Relaxed structures from a DFT study of one H2O molecule in amorphous AlN

They can include metastable forms, forms that only their symmetry keeps from distorting, and reference structures, such as a clean host or a free molecule. Many lattices were held, and may come from another functional. Learned potentials proposed many of the starting structures, and made any amorphous part.

A cell of the film with one added H2O (54 Al, 2 H, 54 N and 1 O atoms), relaxed in r2SCAN+rVV10:
111
Lattice="10.48 -0.0149 0.0319 -0.0149 10.6329 0.0614 0.0319 0.0614 10.5229" pbc="T T T"
Al 6.397 7.085 0.107
N 7.018 8.823 0.139
Al 0.712 0.781 0.231
N 5.454 4.022 0.183
Al 3.643 0.301 0.325
Al 9.496 5.498 0.578
N 8.218 4.204 0.866
N 10.059 9.786 0.921
N 7.483 0.826 0.972
N 9.207 7.174 1.07
N 3.111 9.324 1.154
Al 2.147 4.248 1.277
Al 8.267 9.638 1.353
Al 9.612 3.175 1.52
Al 4.599 2.993 1.586
N 4.611 1.117 1.731
Al 6.668 4.552 1.71
N 0.379 4.825 1.715
Al 1.283 6.653 1.67
N 6.451 6.344 1.888
Al 4.541 6.6 1.896
N 1.435 0.939 2.048
N 2.892 5.792 2.173
Al 6.432 1.447 2.369
Al 0.589 9.852 2.394
N 2.991 3.215 2.547
Al 8.072 7.069 2.49
N 6.038 3.278 2.764
N 1.123 8.038 2.877
Al 2.959 8.751 2.89
Al 3.171 1.298 3.083
N 7.738 8.893 3.051
N 4.543 7.746 3.345
N 9.673 2.954 3.382
Al 0.498 1.592 3.549
Al 5.956 8.87 3.477
Al 10.272 4.738 3.576
Al 2.795 4.69 3.745
N 8.995 6.149 3.864
N 7.31 0.992 3.965
N 10.217 10.481 3.989
Al 10.384 7.378 4.141
N 2.744 10.081 4.189
Al 8.457 10.167 4.334
Al 8.291 2.47 4.543
Al 5.446 3.513 4.498
N 4.479 1.878 4.621
N 1.176 5.275 4.746
N 4.186 4.886 5.017
Al 4.777 6.697 4.976
N 1.535 1.907 5.063
N 5.634 9.621 5.105
Al 1.1 9.984 5.127
Al 5.884 0.838 5.177
N 7.152 3.836 5.331
Al 7.959 5.566 5.41
Al 3.838 9.47 5.526
N 0.506 8.145 5.636
Al 1.786 6.836 5.758
N 6.525 6.775 5.818
Al 3.175 1.734 5.879
N 3.468 7.654 5.935
N 9.001 1.878 6.216
Al 6.774 8.618 6.169
N 8.359 9.558 6.162
Al 0.331 1.738 6.461
Al 0.48 4.725 6.625
N 9.23 5.375 6.733
N 3.752 0.1 6.927
N 6.4 1.45 6.874
Al 3.682 4.603 6.86
N 0.767 10.483 6.939
Al 7.615 2.972 6.951
Al 9.973 8.921 6.985
Al 8.005 0.514 7.068
N 3.617 2.837 7.434
N 1.918 5.826 7.386
N 0.712 3.111 7.706
Al 6.129 6.607 7.731
Al 3.316 7.154 7.711
Al 4.861 1.465 7.874
N 6.18 8.512 7.925
N 4.539 5.752 8.019
H 0.227 0.174 8.198
Al 2.245 10.381 8.184
Al 9.004 6.233 8.346
Al 4.714 9.563 8.302
N 9.42 8.084 8.588
N 3.1 8.72 8.656
Al 2.282 2.79 8.807
N 8.011 3.08 8.774
N 8.046 0.136 8.892
Al 7.766 8.897 8.932
Al 9.882 3.449 9.011
N 7.239 6.09 9.142
O 0.058 10.593 9.238
Al 1.392 5.707 9.275
H 9.496 10.498 9.274
N 4.99 0.358 9.398
N 10.124 5.222 9.409
N 2.319 1.064 9.611
Al 7.154 4.31 9.81
Al 4.288 5.203 9.829
N 2.55 4.348 9.949
Al 8.385 1.635 10.009
Al 6.506 10.614 10.287
N 1.416 7.222 10.392
Al 3.072 8.114 10.408
Al 10.258 8.243 10.412
N 10.068 2.293 10.52
N 4.537 6.928 10.566
